Relaxed crystal structures

KCr2O4 (P2/m), relaxed in r2SCAN:
{"group": "P2/m", "cell": {"a": 5.004, "b": 2.958, "c": 6.443, "beta": 105.49}, "sites": [["K", "1f", 0, 0.5, 0.5], ["Cr", "1a", 0, 0, 0], ["Cr", "1e", 0.5, 0.5, 0], ["O", "2m", 0.7212, 0, 0.1601], ["O", "2n", 0.2186, 0.5, 0.1563]]}
